Relaxed structures from a DFT study of As on N's site at the threading edge (a-type) dislocation in GaN (P63mc)

They can include metastable forms and reference structures, such as a clean host or a free molecule. Learned potentials proposed many of the starting structures, and made any amorphous part.

The defect in the dipole's cell (AsGa340N339), relaxed in r2SCAN:
680
Lattice="27.1054 0 -0.0001 1.511 27.6512 -0.0001 0 0 10.3674" pbc="T T T"
Ga 16.194 1.617 -0.001
Ga 22.858 1.605 -0.001
Ga 12.829 1.779 0.001
Ga 26.242 1.757 0
Ga 2.546 1.943 0
Ga 9.43 1.954 -0.001
Ga 4.117 4.737 0.001
Ga 7.867 4.755 0.001
Ga 19.523 7.015 -0.001
Ga 17.976 9.808 0.002
Ga 21.074 9.774 0.002
Ga 14.913 9.942 0.002
Ga 24.164 9.851 0.003
Ga 27.192 10.044 0.002
Ga 11.896 10.128 0.001
Ga 19.521 12.544 0.003
Ga 22.579 12.566 0.003
Ga 16.499 12.692 0.001
Ga 25.586 12.764 0.001
Ga 13.505 12.889 0.002
Ga 1.44 13.053 0
Ga 10.527 13.117 0
Ga 4.447 13.255 0
Ga 7.513 13.279 -0.001
Ga 21.04 15.258 0.001
Ga 18.057 15.422 0.001
Ga 24.018 15.465 0.001
Ga 15.086 15.66 0.002
Ga 12.089 15.846 0.005
Ga 26.975 15.765 0.001
Ga 2.888 15.967 0.003
Ga 5.959 16.037 0.004
Ga 9.047 16.005 0
Ga 22.418 18.11 -0.001
Ga 16.744 18.415 0.005
Ga 25.323 18.477 0.006
Ga 13.714 18.599 0.003
Ga 1.261 18.681 0.005
Ga 10.636 18.703 0.013
Ga 4.365 18.788 0.002
Ga 7.495 18.772 0.012
Ga 18.863 21.113 0.003
Ga 23.206 21.135 0.001
Ga 15.599 21.287 0.001
Ga 26.487 21.334 0
Ga 2.632 21.488 0.002
Ga 12.388 21.457 0.01
Ga 5.846 21.569 0.011
Ga 21.034 23.702 0.005
Ga 17.535 23.9 0.004
Ga 24.54 23.917 0.005
Ga 27.939 24.103 0
Ga 7.473 24.317 0.009
Ga 10.843 24.258 0.008
Ga 19.349 26.496 -0.001
Ga 22.719 26.498 -0.001
Ga 15.948 26.667 0.001
Ga 26.135 26.668 0.002
Ga 2.434 26.847 0
Ga 12.568 26.857 0.002
Ga 5.822 27.012 0.001
N 17.978 9.816 1.947
N 21.078 9.78 1.946
N 24.169 9.859 1.945
N 14.908 9.953 1.948
N 11.878 10.143 1.946
N 27.209 10.053 1.944
N 3.033 10.372 1.924
N 8.942 10.415 1.925
N 5.987 10.646 1.901
N 19.527 12.561 1.938
N 22.573 12.582 1.937
N 16.505 12.704 1.942
N 25.58 12.774 1.94
N 13.511 12.909 1.945
N 1.433 13.064 1.938
N 10.533 13.13 1.939
N 4.434 13.285 1.93
N 7.525 13.308 1.93
N 21.038 15.293 1.921
N 18.05 15.429 1.933
N 24.021 15.471 1.932
N 15.087 15.682 1.945
N 26.971 15.781 1.942
N 12.092 15.868 1.945
N 2.881 15.986 1.94
N 9.057 16.023 1.941
N 5.964 16.056 1.942
N 19.575 18.11 1.91
N 22.489 18.125 1.911
N 16.698 18.441 1.942
N 25.362 18.498 1.94
N 13.69 18.619 1.945
N 1.28 18.694 1.944
N 10.626 18.722 1.941
N 4.377 18.798 1.945
N 7.505 18.785 1.94
N 18.597 21.157 1.93
N 23.463 21.177 1.93
N 26.571 21.343 1.949
N 9.115 21.538 1.918
N 12.353 21.461 1.946
N 5.862 21.565 1.947
N 19.523 1.534 1.964
N 16.197 1.592 1.965
N 22.856 1.577 1.965
N 26.245 1.729 1.964
N 12.826 1.754 1.965
N 2.552 1.916 1.967
N 9.424 1.93 1.967
N 5.992 2.092 1.973
N 17.884 4.281 1.96
N 21.165 4.267 1.959
N 24.47 4.337 1.961
N 14.591 4.375 1.961
N 0.725 4.497 1.963
N 11.245 4.537 1.964
N 4.164 4.708 1.972
N 7.818 4.728 1.973
N 19.525 7.011 1.954
N 22.733 7.032 1.954
N 16.325 7.076 1.955
N 25.952 7.145 1.955
N 13.122 7.213 1.956
N 2.09 7.359 1.953
N 9.893 7.412 1.954
N 5.21 7.794 1.951
N 6.779 7.805 1.952
N 15.507 21.302 1.95
N 2.663 21.485 1.953
N 21.033 23.642 1.981
N 17.52 23.889 1.969
N 24.553 23.902 1.968
N 14.147 24.068 1.96
N 27.948 24.084 1.96
N 4.188 24.229 1.959
N 10.839 24.232 1.953
N 7.477 24.29 1.953
N 19.354 26.465 1.97
N 22.714 26.464 1.97
N 15.947 26.642 1.965
N 26.136 26.639 1.965
N 2.435 26.818 1.963
N 12.565 26.827 1.965
N 5.821 26.98 1.967
N 9.18 26.974 1.965
Ga 19.92 19.934 2.496
Ga 22.145 19.949 2.495
Ga 7.471 20.633 2.505
Ga 10.726 20.569 2.504
Ga 9.145 23.411 2.502
Ga 17.853 0.677 2.591
Ga 21.192 0.675 2.591
Ga 14.477 0.832 2.592
Ga 24.582 0.826 2.593
Ga 0.882 1.004 2.593
Ga 11.092 1.015 2.593
Ga 4.301 1.182 2.59
Ga 7.68 1.18 2.59
Ga 16.22 3.441 2.592
Ga 19.521 3.383 2.592
Ga 22.829 3.424 2.592
Ga 12.886 3.594 2.592
Ga 26.182 3.567 2.593
Ga 2.477 3.756 2.596
Ga 9.501 3.773 2.596
Ga 5.993 3.971 2.597
Ga 17.91 6.124 2.593
Ga 21.135 6.108 2.593
Ga 14.688 6.219 2.592
Ga 24.372 6.178 2.592
Ga 0.525 6.333 2.591
Ga 11.451 6.379 2.591
Ga 3.816 6.532 2.592
Ga 8.175 6.553 2.594
Ga 19.52 8.849 2.595
Ga 16.404 8.916 2.596
Ga 22.649 8.869 2.595
Ga 25.755 8.981 2.596
Ga 13.325 9.056 2.596
Ga 1.698 9.184 2.597
Ga 10.291 9.244 2.597
Ga 4.609 9.55 2.59
Ga 7.377 9.567 2.59
Ga 17.981 11.648 2.595
Ga 21.058 11.608 2.594
Ga 24.13 11.69 2.595
Ga 14.948 11.795 2.595
Ga 27.149 11.894 2.593
Ga 11.947 11.993 2.593
Ga 3.003 12.192 2.592
Ga 8.973 12.236 2.592
Ga 5.986 12.402 2.592
Ga 19.514 14.377 2.592
Ga 22.574 14.397 2.592
Ga 16.503 14.536 2.592
Ga 25.58 14.604 2.592
Ga 13.53 14.757 2.592
Ga 1.433 14.894 2.593
Ga 10.53 14.962 2.592
Ga 4.44 15.088 2.594
Ga 7.506 15.112 2.594
Ga 21.038 17.089 2.576
Ga 18.061 17.246 2.588
Ga 24.014 17.287 2.588
Ga 15.137 17.528 2.592
Ga 26.934 17.616 2.593
Ga 12.126 17.705 2.596
Ga 2.855 17.808 2.593
Ga 9.052 17.844 2.602
Ga 5.941 17.877 2.596
Ga 16.995 20.262 2.588
Ga 25.077 20.312 2.588
Ga 13.878 20.45 2.59
Ga 28.211 20.517 2.588
Ga 4.288 20.625 2.592
Ga 19.165 22.915 2.593
Ga 22.904 22.932 2.593
Ga 15.771 23.123 2.585
Ga 26.311 23.158 2.586
Ga 2.553 23.314 2.588
Ga 12.446 23.286 2.595
Ga 5.852 23.391 2.597
Ga 21.033 25.547 2.589
Ga 17.604 25.723 2.591
Ga 24.47 25.733 2.591
Ga 14.213 25.902 2.59
Ga 27.88 25.914 2.591
Ga 4.16 26.068 2.59
Ga 7.498 26.128 2.592
Ga 10.845 26.069 2.593
N 7.452 20.627 4.442
N 10.754 20.559 4.444
N 9.145 23.446 4.446
N 17.914 6.128 4.546
N 21.128 6.114 4.546
N 14.713 6.22 4.544
N 24.347 6.182 4.544
N 0.444 6.325 4.541
N 11.536 6.367 4.542
N 3.559 6.491 4.521
N 8.438 6.511 4.522
N 19.517 8.843 4.539
N 16.406 8.906 4.539
N 22.643 8.863 4.538
N 13.342 9.041 4.538
N 25.739 8.969 4.536
N 1.659 9.165 4.532
N 10.333 9.221 4.533
N 4.538 9.536 4.502
N 7.453 9.552 4.502
N 17.971 11.63 4.533
N 21.057 11.594 4.533
N 24.139 11.673 4.532
N 14.942 11.778 4.535
N 27.155 11.878 4.533
N 11.943 11.974 4.536
N 2.999 12.186 4.523
N 8.979 12.23 4.524
N 5.988 12.367 4.512
N 19.502 14.348 4.522
N 22.588 14.369 4.522
N 16.498 14.523 4.531
N 25.588 14.594 4.529
N 13.524 14.737 4.535
N 1.439 14.883 4.531
N 10.523 14.953 4.533
N 4.445 15.072 4.527
N 7.5 15.099 4.529
N 21.04 17.013 4.493
N 18.089 17.243 4.516
N 23.991 17.285 4.516
N 15.158 17.511 4.537
N 26.916 17.607 4.535
N 12.132 17.695 4.539
N 2.846 17.798 4.536
N 9.049 17.849 4.548
N 5.936 17.872 4.537
N 20.25 19.857 4.543
N 21.818 19.867 4.543
N 17.147 20.249 4.544
N 24.928 20.302 4.544
N 13.925 20.444 4.547
N 28.164 20.517 4.544
N 4.274 20.627 4.545
N 17.849 0.7 4.558
N 21.196 0.7 4.558
N 14.476 0.855 4.556
N 24.582 0.854 4.556
N 0.882 1.032 4.557
N 11.093 1.041 4.556
N 4.306 1.217 4.56
N 7.676 1.217 4.56
N 19.521 3.398 4.553
N 22.827 3.444 4.552
N 16.221 3.457 4.553
N 12.894 3.61 4.552
N 26.173 3.586 4.553
N 2.464 3.772 4.559
N 9.515 3.786 4.56
N 5.993 4.033 4.572
N 19.213 22.941 4.564
N 22.857 22.959 4.564
N 15.79 23.132 4.555
N 26.292 23.171 4.555
N 2.549 23.331 4.552
N 12.44 23.294 4.562
N 5.862 23.401 4.56
N 21.033 25.581 4.565
N 17.609 25.743 4.559
N 24.465 25.757 4.558
N 14.214 25.922 4.555
N 27.877 25.941 4.555
N 4.164 26.094 4.555
N 10.84 26.098 4.555
N 7.5 26.154 4.554
Ga 9.119 21.544 4.844
Ga 4.884 7.712 5.086
Ga 7.11 7.728 5.087
Ga 16.193 1.616 5.183
Ga 19.522 1.556 5.182
Ga 22.858 1.605 5.183
Ga 12.828 1.778 5.182
Ga 26.243 1.756 5.183
Ga 2.547 1.942 5.182
Ga 9.431 1.954 5.182
Ga 5.992 2.129 5.179
Ga 17.884 4.295 5.182
Ga 21.162 4.282 5.182
Ga 14.597 4.39 5.18
Ga 24.463 4.355 5.18
Ga 0.705 4.512 5.178
Ga 11.266 4.548 5.177
Ga 4.117 4.737 5.184
Ga 7.867 4.755 5.185
Ga 19.523 7.015 5.183
Ga 22.719 7.037 5.182
Ga 16.337 7.077 5.182
Ga 25.908 7.147 5.18
Ga 13.169 7.211 5.179
Ga 1.943 7.351 5.18
Ga 10.043 7.401 5.18
Ga 17.975 9.808 5.186
Ga 21.074 9.774 5.186
Ga 14.913 9.943 5.185
Ga 24.164 9.851 5.186
Ga 27.193 10.044 5.185
Ga 11.896 10.129 5.184
Ga 3.01 10.371 5.179
Ga 8.968 10.413 5.179
Ga 5.989 10.571 5.168
Ga 19.52 12.544 5.186
Ga 22.579 12.566 5.187
Ga 16.499 12.692 5.185
Ga 25.586 12.764 5.184
Ga 13.504 12.89 5.183
Ga 1.441 13.053 5.183
Ga 10.527 13.12 5.184
Ga 4.447 13.257 5.182
Ga 7.514 13.282 5.183
Ga 21.039 15.258 5.184
Ga 18.056 15.422 5.184
Ga 24.018 15.465 5.184
Ga 15.085 15.66 5.184
Ga 26.976 15.765 5.184
Ga 12.086 15.851 5.182
Ga 2.889 15.967 5.185
Ga 5.962 16.043 5.181
Ga 9.047 16.011 5.19
Ga 19.651 18.094 5.181
Ga 22.417 18.11 5.182
Ga 16.742 18.416 5.188
Ga 25.323 18.477 5.189
Ga 13.713 18.599 5.187
Ga 1.262 18.681 5.187
Ga 10.637 18.748 5.175
Ga 4.366 18.789 5.186
Ga 7.495 18.817 5.175
Ga 18.861 21.113 5.184
Ga 23.206 21.134 5.184
Ga 15.593 21.287 5.179
Ga 26.489 21.333 5.182
Ga 12.348 21.438 5.17
Ga 2.637 21.488 5.179
Ga 5.884 21.548 5.171
Ga 21.033 23.701 5.188
Ga 17.533 23.899 5.188
Ga 24.541 23.916 5.188
Ga 14.15 24.08 5.186
Ga 27.941 24.103 5.184
Ga 4.191 24.245 5.186
Ga 10.803 24.24 5.172
Ga 7.512 24.297 5.171
Ga 19.349 26.496 5.182
Ga 22.719 26.497 5.183
Ga 15.947 26.665 5.185
Ga 26.135 26.668 5.185
Ga 2.436 26.845 5.184
Ga 12.564 26.852 5.18
Ga 5.825 27.007 5.179
Ga 9.176 27.006 5.181
N 19.523 1.535 7.147
N 16.199 1.594 7.148
N 22.855 1.578 7.148
N 26.244 1.731 7.147
N 12.834 1.765 7.147
N 2.545 1.927 7.149
N 17.885 4.282 7.143
N 21.165 4.267 7.143
N 24.469 4.338 7.144
N 14.594 4.379 7.144
N 0.722 4.501 7.146
N 11.247 4.54 7.148
N 19.525 7.011 7.138
N 22.732 7.032 7.138
N 16.327 7.076 7.138
N 25.951 7.146 7.138
N 13.123 7.213 7.14
N 2.089 7.359 7.136
N 9.893 7.412 7.137
N 5.21 7.793 7.135
N 6.779 7.804 7.136
N 17.979 9.816 7.13
N 21.078 9.78 7.129
N 24.168 9.859 7.129
N 14.909 9.95 7.131
N 11.878 10.141 7.129
N 27.208 10.052 7.127
N 3.032 10.368 7.107
N 8.942 10.412 7.108
N 5.987 10.644 7.084
N 19.528 12.56 7.121
N 22.572 12.582 7.121
N 16.506 12.702 7.126
N 25.579 12.773 7.123
N 13.514 12.9 7.127
N 1.431 13.062 7.121
N 10.533 13.125 7.122
N 4.43 13.274 7.112
N 7.525 13.304 7.114
N 21.038 15.293 7.104
N 18.052 15.428 7.116
N 24.021 15.47 7.115
N 15.091 15.676 7.128
N 12.103 15.835 7.122
N 26.968 15.78 7.125
N 2.876 15.98 7.124
N 5.95 16.022 7.119
N 9.057 16.02 7.127
N 19.579 18.11 7.094
N 22.49 18.124 7.093
N 16.706 18.44 7.125
N 25.359 18.498 7.124
N 13.707 18.609 7.131
N 1.272 18.693 7.128
N 7.452 18.74 7.125
N 10.678 18.674 7.125
N 4.359 18.788 7.131
N 18.61 21.159 7.112
N 23.461 21.178 7.112
N 15.544 21.305 7.128
N 26.561 21.344 7.131
N 12.42 21.437 7.13
N 2.628 21.489 7.13
N 5.793 21.545 7.131
As 9.116 21.543 7.11
N 14.151 24.071 7.146
N 27.944 24.087 7.144
N 4.185 24.232 7.145
N 10.855 24.307 7.14
N 7.463 24.366 7.139
N 15.951 26.645 7.149
N 26.135 26.641 7.149
N 2.432 26.821 7.147
N 12.589 26.857 7.142
N 5.798 27.01 7.144
N 9.428 1.938 7.151
N 5.989 2.101 7.157
N 4.162 4.711 7.156
N 7.818 4.73 7.156
N 21.034 23.643 7.165
N 17.524 23.891 7.152
N 24.552 23.903 7.152
N 19.356 26.466 7.153
N 22.714 26.465 7.153
N 9.18 26.997 7.151
Ga 19.928 19.934 7.678
Ga 22.149 19.946 7.681
Ga 17.854 0.678 7.775
Ga 21.192 0.675 7.775
Ga 14.48 0.835 7.776
Ga 24.581 0.827 7.776
Ga 0.88 1.007 7.777
Ga 11.104 1.035 7.777
Ga 4.29 1.201 7.774
Ga 7.681 1.197 7.774
Ga 16.222 3.442 7.775
Ga 19.522 3.383 7.776
Ga 22.829 3.425 7.775
Ga 12.891 3.601 7.776
Ga 26.18 3.568 7.776
Ga 2.472 3.763 7.781
Ga 9.502 3.779 7.78
Ga 5.992 3.977 7.781
Ga 17.911 6.124 7.777
Ga 21.135 6.109 7.776
Ga 14.69 6.221 7.776
Ga 24.371 6.178 7.776
Ga 0.523 6.335 7.775
Ga 11.452 6.381 7.775
Ga 3.815 6.533 7.776
Ga 8.176 6.555 7.777
Ga 19.521 8.849 7.779
Ga 16.405 8.916 7.78
Ga 22.649 8.869 7.779
Ga 25.754 8.981 7.78
Ga 13.325 9.056 7.78
Ga 1.697 9.183 7.781
Ga 10.291 9.244 7.781
Ga 4.609 9.549 7.774
Ga 7.377 9.566 7.773
Ga 17.982 11.647 7.779
Ga 21.058 11.607 7.778
Ga 24.129 11.689 7.779
Ga 14.951 11.791 7.779
Ga 27.147 11.892 7.777
Ga 11.947 11.991 7.777
Ga 3 12.186 7.776
Ga 8.972 12.232 7.776
Ga 5.986 12.399 7.775
Ga 19.516 14.376 7.775
Ga 22.574 14.396 7.775
Ga 16.507 14.533 7.776
Ga 25.579 14.603 7.775
Ga 13.539 14.74 7.777
Ga 1.428 14.891 7.776
Ga 10.53 14.956 7.775
Ga 4.428 15.071 7.779
Ga 7.505 15.107 7.777
Ga 21.04 17.089 7.76
Ga 18.067 17.245 7.771
Ga 24.014 17.285 7.772
Ga 15.151 17.52 7.777
Ga 26.928 17.614 7.777
Ga 12.158 17.652 7.773
Ga 2.84 17.8 7.778
Ga 5.905 17.825 7.773
Ga 9.053 17.852 7.767
Ga 17.016 20.26 7.772
Ga 25.072 20.312 7.772
Ga 13.94 20.442 7.767
Ga 28.192 20.515 7.772
Ga 4.228 20.619 7.77
Ga 19.168 22.917 7.776
Ga 22.903 22.933 7.776
Ga 15.777 23.125 7.768
Ga 26.309 23.159 7.769
Ga 2.549 23.317 7.77
Ga 12.441 23.285 7.763
Ga 5.857 23.389 7.764
Ga 21.034 25.548 7.772
Ga 17.607 25.724 7.774
Ga 24.469 25.734 7.775
Ga 14.218 25.906 7.773
Ga 27.878 25.916 7.774
Ga 4.155 26.073 7.773
Ga 10.876 26.129 7.77
Ga 7.469 26.188 7.77
Ga 10.936 20.44 7.864
Ga 7.256 20.513 7.866
Ga 9.148 23.665 7.865
N 17.849 0.7 9.742
N 21.196 0.7 9.742
N 14.477 0.856 9.74
N 24.581 0.854 9.739
N 0.881 1.034 9.741
N 11.095 1.045 9.742
N 4.304 1.221 9.746
N 7.676 1.219 9.746
N 19.521 3.398 9.736
N 22.827 3.444 9.736
N 16.221 3.458 9.736
N 12.895 3.611 9.737
N 26.173 3.587 9.737
N 2.463 3.773 9.744
N 9.515 3.787 9.744
N 17.914 6.128 9.73
N 21.128 6.114 9.729
N 14.713 6.22 9.728
N 24.347 6.183 9.728
N 0.443 6.325 9.725
N 11.536 6.367 9.725
N 3.558 6.491 9.705
N 8.438 6.512 9.706
N 19.517 8.843 9.723
N 16.406 8.906 9.723
N 22.643 8.863 9.722
N 13.343 9.041 9.722
N 25.739 8.969 9.72
N 1.659 9.164 9.716
N 10.333 9.221 9.717
N 4.537 9.535 9.686
N 7.452 9.552 9.686
N 17.971 11.63 9.717
N 21.057 11.594 9.717
N 24.138 11.672 9.716
N 14.943 11.777 9.72
N 27.154 11.878 9.717
N 11.944 11.973 9.72
N 2.998 12.185 9.707
N 8.979 12.229 9.708
N 5.987 12.365 9.696
N 19.503 14.348 9.706
N 22.588 14.369 9.706
N 16.5 14.523 9.715
N 25.588 14.593 9.713
N 13.526 14.734 9.721
N 1.438 14.883 9.715
N 10.525 14.95 9.717
N 4.443 15.069 9.713
N 7.497 15.096 9.713
N 21.041 17.013 9.676
N 18.09 17.242 9.7
N 23.991 17.285 9.7
N 15.161 17.51 9.722
N 26.915 17.606 9.719
N 12.139 17.684 9.72
N 2.844 17.797 9.721
N 9.05 17.839 9.712
N 5.929 17.862 9.717
N 20.253 19.858 9.728
N 21.82 19.867 9.729
N 17.152 20.248 9.73
N 24.928 20.302 9.728
N 13.937 20.443 9.728
N 28.161 20.516 9.73
N 4.263 20.626 9.726
N 19.214 22.941 9.748
N 22.857 22.959 9.748
N 15.794 23.131 9.739
N 26.291 23.171 9.739
N 2.545 23.331 9.735
N 12.45 23.297 9.728
N 5.852 23.405 9.725
N 21.034 25.581 9.749
N 17.61 25.744 9.743
N 24.465 25.757 9.742
N 14.216 25.926 9.739
N 27.876 25.942 9.739
N 4.162 26.098 9.739
N 10.846 26.107 9.737
N 7.494 26.163 9.736
N 5.993 4.034 9.757
N 7.444 20.623 9.797
N 10.762 20.554 9.798
N 9.146 23.454 9.805
Ga 4.883 7.712 10.27
Ga 7.11 7.728 10.271
Ga 9.119 21.543 10.307
Ga 19.522 1.556 10.366
Ga 5.992 2.13 10.364
Ga 17.885 4.295 10.366
Ga 21.162 4.282 10.366
Ga 14.598 4.39 10.364
Ga 24.462 4.355 10.364
Ga 0.704 4.512 10.362
Ga 11.266 4.549 10.362
Ga 22.719 7.037 10.366
Ga 16.337 7.077 10.366
Ga 25.907 7.147 10.364
Ga 13.169 7.211 10.363
Ga 1.943 7.351 10.364
Ga 10.043 7.401 10.364
Ga 3.01 10.37 10.364
Ga 8.968 10.412 10.364
Ga 5.989 10.57 10.352
Ga 19.652 18.095 10.365
Ga 14.156 24.083 10.364
Ga 4.185 24.249 10.364
Ga 9.176 27.006 10.365
